Relaxed structures from a DFT study of these cases:
- Ag (Fm-3m)
- pseudomorphic Ag on Ir(100)

They can include metastable forms and reference structures, such as a clean host or a free molecule. Learned potentials proposed many of the starting structures, and made any amorphous part.

A clean slab (Ir9), relaxed in r2SCAN+rVV10 with the first 2 atoms held:
9
Lattice="2.7111 0 0 0 2.7111 0 0 0 37.3" pbc="T T F"
Ir 0 0 2
Ir 1.355 1.355 3.917
Ir 0 0 5.828
Ir 1.355 1.355 7.76
Ir 0 0 9.67
Ir 1.355 1.355 11.58
Ir 0 0 13.505
Ir 1.355 1.355 15.44
Ir 0 0 17.253

Whole layers (AgIr9), relaxed in r2SCAN+rVV10 with the first 2 atoms held:
10
Lattice="2.7111 0 0 0 2.7111 0 0 0 37.3" pbc="T T F"
Ir 0 0 2
Ir 1.355 1.355 3.917
Ir 0 0 5.829
Ir 1.355 1.355 7.761
Ir 0 0 9.671
Ir 1.355 1.355 11.581
Ir 0 0 13.508
Ir 1.355 1.355 15.444
Ir 0 0 17.278
Ag 1.355 1.355 19.407

A clean slab (Ir9), relaxed in PBEsol with the first 2 atoms held:
9
Lattice="2.7085 0 0 0 2.7085 0 0 0 37.2649" pbc="T T F"
Ir 0 0 1.998
Ir 1.354 1.354 3.913
Ir 0 0 5.821
Ir 1.354 1.354 7.75
Ir 0 0 9.658
Ir 1.354 1.354 11.567
Ir 0 0 13.489
Ir 1.354 1.354 15.421
Ir 0 0 17.231

Whole layers (AgIr9), relaxed in PBEsol with the first 2 atoms held:
10
Lattice="2.7085 0 0 0 2.7085 0 0 0 37.2649" pbc="T T F"
Ir 0 0 1.998
Ir 1.354 1.354 3.913
Ir 0 0 5.82
Ir 1.354 1.354 7.748
Ir 0 0 9.656
Ir 1.354 1.354 11.563
Ir 0 0 13.486
Ir 1.354 1.354 15.418
Ir 0 0 17.251
Ag 1.354 1.354 19.352

A clean slab (Ir9), relaxed in rev-vdW-DF2 with the first 2 atoms held:
9
Lattice="2.7288 0 0 0 2.7288 0 0 0 37.5443" pbc="T T F"
Ir 0 0 2.013
Ir 1.364 1.364 3.943
Ir 0 0 5.864
Ir 1.364 1.364 7.808
Ir 0 0 9.73
Ir 1.364 1.364 11.653
Ir 0 0 13.59
Ir 1.364 1.364 15.535
Ir 0 0 17.362

Whole layers (AgIr9), relaxed in rev-vdW-DF2 with the first 2 atoms held:
10
Lattice="2.7288 0 0 0 2.7288 0 0 0 37.5443" pbc="T T F"
Ir 0 0 2.013
Ir 1.364 1.364 3.943
Ir 0 0 5.865
Ir 1.364 1.364 7.808
Ir 0 0 9.731
Ir 1.364 1.364 11.653
Ir 0 0 13.592
Ir 1.364 1.364 15.538
Ir 0 0 17.385
Ag 1.364 1.364 19.525

A clean slab (Ir9), relaxed in RPBE with the first 2 atoms held:
9
Lattice="2.7481 0 0 0 2.7481 0 0 0 37.8099" pbc="T T F"
Ir 0 0 2.027
Ir 1.374 1.374 3.97
Ir 0 0 5.904
Ir 1.374 1.374 7.863
Ir 0 0 9.798
Ir 1.374 1.374 11.734
Ir 0 0 13.684
Ir 1.374 1.374 15.644
Ir 0 0 17.479

Whole layers (AgIr9), relaxed in RPBE with the first 2 atoms held:
10
Lattice="2.7481 0 0 0 2.7481 0 0 0 37.8099" pbc="T T F"
Ir 0 0 2.027
Ir 1.374 1.374 3.97
Ir 0 0 5.905
Ir 1.374 1.374 7.863
Ir 0 0 9.799
Ir 1.374 1.374 11.735
Ir 0 0 13.687
Ir 1.374 1.374 15.65
Ir 0 0 17.505
Ag 1.374 1.374 19.694

Whole layers (Ag2Ir9), relaxed in r2SCAN+rVV10 with the first 2 atoms held:
11
Lattice="2.7111 0 0 0 2.7111 0 0 0 37.3" pbc="T T F"
Ir 0 0 2
Ir 1.355 1.355 3.917
Ir 0 0 5.828
Ir 1.355 1.355 7.759
Ir 2.711 2.711 9.668
Ir 1.355 1.355 11.578
Ir 2.711 2.711 13.503
Ir 1.355 1.355 15.44
Ir 2.711 2.711 17.271
Ag 1.355 1.355 19.434
Ag 2.711 2.711 21.614

Whole layers (Ag2Ir9), relaxed in PBEsol with the first 2 atoms held:
11
Lattice="2.7085 0 0 0 2.7085 0 0 0 37.2649" pbc="T T F"
Ir 0 0 1.998
Ir 1.354 1.354 3.913
Ir 2.708 2.708 5.821
Ir 1.353 1.353 7.749
Ir 2.706 2.706 9.657
Ir 1.351 1.351 11.566
Ir 2.705 2.705 13.488
Ir 1.35 1.35 15.423
Ir 2.704 2.704 17.253
Ag 1.348 1.348 19.396
Ag 2.701 2.701 21.545

Whole layers (Ag2Ir9), relaxed in rev-vdW-DF2 with the first 2 atoms held:
11
Lattice="2.7288 0 0 0 2.7288 0 0 0 37.5443" pbc="T T F"
Ir 0 0 2.013
Ir 1.364 1.364 3.943
Ir 0.001 0.001 5.866
Ir 1.365 1.365 7.81
Ir 0.001 0.001 9.733
Ir 1.366 1.366 11.657
Ir 0.002 0.002 13.594
Ir 1.367 1.367 15.544
Ir 0.002 0.002 17.388
Ag 1.368 1.368 19.562
Ag 0.004 0.004 21.762

Whole layers (Ag2Ir9), relaxed in RPBE with the first 2 atoms held:
11
Lattice="2.7481 0 0 0 2.7481 0 0 0 37.8099" pbc="T T F"
Ir 0 0 2.027
Ir 1.374 1.374 3.97
Ir 0.001 0.001 5.905
Ir 1.376 1.376 7.863
Ir 0.003 0.003 9.799
Ir 1.378 1.378 11.735
Ir 0.005 0.005 13.685
Ir 1.38 1.38 15.65
Ir 0.006 0.006 17.503
Ag 1.381 1.381 19.724
Ag 0.008 0.008 22.013

Whole layers (Ag3Ir9), relaxed in r2SCAN+rVV10 with the first 2 atoms held:
12
Lattice="2.7111 0 0 0 2.7111 0 0 0 37.3" pbc="T T F"
Ir 0 0 2
Ir 1.355 1.355 3.917
Ir 0.001 0.001 5.828
Ir 1.357 1.357 7.759
Ir 0.002 0.002 9.67
Ir 1.358 1.358 11.579
Ir 0.003 0.003 13.504
Ir 1.359 1.359 15.441
Ir 0.004 0.004 17.274
Ag 1.36 1.36 19.432
Ag 0.004 0.004 21.631
Ag 1.36 1.36 23.813

Whole layers (Ag3Ir9), relaxed in PBEsol with the first 2 atoms held:
12
Lattice="2.7085 0 0 0 2.7085 0 0 0 37.2649" pbc="T T F"
Ir 0 0 1.998
Ir 1.354 1.354 3.913
Ir 0.001 0.001 5.822
Ir 1.356 1.356 7.75
Ir 0.003 0.003 9.659
Ir 1.358 1.358 11.567
Ir 0.004 0.004 13.49
Ir 1.359 1.359 15.425
Ir 0.005 0.005 17.257
Ag 1.361 1.361 19.394
Ag 0.01 0.01 21.572
Ag 1.365 1.365 23.718

Whole layers (Ag3Ir9), relaxed in rev-vdW-DF2 with the first 2 atoms held:
12
Lattice="2.7288 0 0 0 2.7288 0 0 0 37.5443" pbc="T T F"
Ir 0 0 2.013
Ir 1.364 1.364 3.943
Ir 2.728 2.728 5.865
Ir 1.363 1.363 7.808
Ir 2.726 2.726 9.731
Ir 1.361 1.361 11.653
Ir 2.724 2.724 13.59
Ir 1.359 1.359 15.539
Ir 2.723 2.723 17.386
Ag 1.355 1.355 19.553
Ag 2.715 2.715 21.771
Ag 1.349 1.349 23.972

Whole layers (Ag3Ir9), relaxed in RPBE with the first 2 atoms held:
12
Lattice="2.7481 0 0 0 2.7481 0 0 0 37.8099" pbc="T T F"
Ir 0 0 2.027
Ir 1.374 1.374 3.97
Ir 2.747 2.747 5.905
Ir 1.372 1.372 7.863
Ir 2.745 2.745 9.799
Ir 1.37 1.37 11.735
Ir 2.743 2.743 13.685
Ir 1.368 1.368 15.649
Ir 2.742 2.742 17.504
Ag 1.365 1.365 19.723
Ag 2.737 2.737 22.031
Ag 1.363 1.363 24.323

Whole layers (AgIr9, net moment 1.2 μB), relaxed in r2SCAN+rVV10 with the first 2 atoms held:
10
Lattice="2.7111 0 0 0 2.7111 0 0 0 37.3" pbc="T T F"
Ir 0 0 2
Ir 1.355 1.355 3.917
Ir 0 0 5.83
Ir 1.355 1.355 7.758
Ir 0 0 9.667
Ir 1.355 1.355 11.585
Ir 0 0 13.525
Ir 1.355 1.355 15.357
Ag 0 0 17.527
Ir 1.355 1.355 19.655

Whole layers (AgIr9), relaxed in PBEsol with the first 2 atoms held:
10
Lattice="2.7085 0 0 0 2.7085 0 0 0 37.2649" pbc="T T F"
Ir 0 0 1.998
Ir 1.354 1.354 3.913
Ir 0 0 5.823
Ir 1.354 1.354 7.747
Ir 0 0 9.656
Ir 1.354 1.354 11.572
Ir 0 0 13.508
Ir 1.354 1.354 15.34
Ag 0 0 17.483
Ir 1.354 1.354 19.573

Whole layers (AgIr9), relaxed in rev-vdW-DF2 with the first 2 atoms held:
10
Lattice="2.7288 0 0 0 2.7288 0 0 0 37.5443" pbc="T T F"
Ir 0 0 2.013
Ir 1.364 1.364 3.943
Ir 0 0 5.867
Ir 1.364 1.364 7.806
Ir 0 0 9.728
Ir 1.364 1.364 11.659
Ir 0 0 13.609
Ir 1.364 1.364 15.455
Ag 0 0 17.629
Ir 1.364 1.364 19.761

Whole layers (AgIr9, net moment 0.4 μB), relaxed in RPBE with the first 2 atoms held:
10
Lattice="2.7481 0 0 0 2.7481 0 0 0 37.8099" pbc="T T F"
Ir 0 0 2.027
Ir 1.374 1.374 3.97
Ir 0 0 5.907
Ir 1.374 1.374 7.86
Ir 0 0 9.796
Ir 1.374 1.374 11.74
Ir 0 0 13.705
Ir 1.374 1.374 15.56
Ag 0 0 17.793
Ir 1.374 1.374 19.975
